Relaxed structures from a DFT study of gaseous GaMe(nPr); name: methyl(propyl)gallium

They can include metastable forms and fragments. An ion may have rearranged or come apart. Learned potentials proposed many of the starting structures.

The neutral form of GaMe(nPr) (4 C, 1 Ga and 10 H atoms, doublet), relaxed in ωB97X-D3(BJ):
15
pbc="F F F"
Ga -0.077 1.296 -1.305
C -1.695 1.752 -0.23
H -1.382 2.324 0.661
H -2.437 2.341 -0.786
H -2.174 0.823 0.123
C 0.049 -1.777 -0.002
C 0.848 -0.659 0.668
C 1.404 0.351 -0.343
H -0.825 -1.377 -0.547
H -0.331 -2.508 0.73
H 0.669 -2.322 -0.733
H 0.203 -0.139 1.399
H 1.669 -1.106 1.257
H 1.991 1.139 0.164
H 2.089 -0.138 -1.055

The cation of GaMe(nPr) (4 C, 1 Ga and 10 H atoms, charge +1, singlet), relaxed in ωB97X-D3(BJ):
15
pbc="F F F"
Ga -0.47 0.73 -0.869
C -2.136 1.662 -0.881
H -2.961 0.947 -0.735
H -2.153 2.402 -0.065
H -2.274 2.181 -1.842
C 0.499 -0.751 1.526
C 1.156 -1.282 0.252
C 1.211 -0.208 -0.852
H 1.018 0.142 1.913
H 0.478 -1.498 2.332
H -0.569 -0.479 1.353
H 2.18 -1.621 0.469
H 0.61 -2.166 -0.114
H 1.98 0.556 -0.636
H 1.432 -0.612 -1.853

The anion of GaMe(nPr) (4 C, 1 Ga and 10 H atoms, charge -1, singlet), relaxed in ωB97X-D3(BJ):
15
pbc="F F F"
Ga 1.563 0.384 -0.731
C 2.65 0.69 1.026
H 2.107 1.441 1.637
H 3.677 1.063 0.867
H 2.702 -0.239 1.63
C -2.021 0.432 -0.926
C -1.267 -0.867 -0.632
C -0.014 -0.622 0.21
H -2.347 0.916 0.013
H -2.917 0.269 -1.552
H -1.358 1.141 -1.451
H -1.973 -1.585 -0.16
H -0.973 -1.323 -1.597
H -0.279 -0.113 1.161
H 0.451 -1.587 0.504

The neutral form of Ga(nPr) (3 C, 1 Ga and 7 H atoms, singlet), relaxed in ωB97X-D3(BJ):
11
pbc="F F F"
Ga 0.195 -2.011 -1.463
C 0.548 0.018 1.159
C 0.154 0.627 -0.187
C -0.787 -0.298 -0.972
H 1.206 0.677 1.73
H 1.075 -0.936 1.029
H -0.34 -0.183 1.766
H 1.065 0.82 -0.77
H -0.3 1.61 -0.016
H -1.131 0.186 -1.896
H -1.687 -0.51 -0.379

The cation of Ga(nPr) (3 C, 1 Ga and 7 H atoms, charge +1, doublet), relaxed in ωB97X-D3(BJ):
11
pbc="F F F"
Ga 0.137 -2.074 -1.08
C 0.574 -0.026 1.117
C 0.14 0.66 -0.177
C -0.833 -0.155 -0.989
H 1.179 0.636 1.736
H 1.208 -0.908 0.918
H -0.285 -0.352 1.708
H 1.005 0.946 -0.781
H -0.38 1.597 0.067
H -0.987 0.117 -2.034
H -1.759 -0.443 -0.485
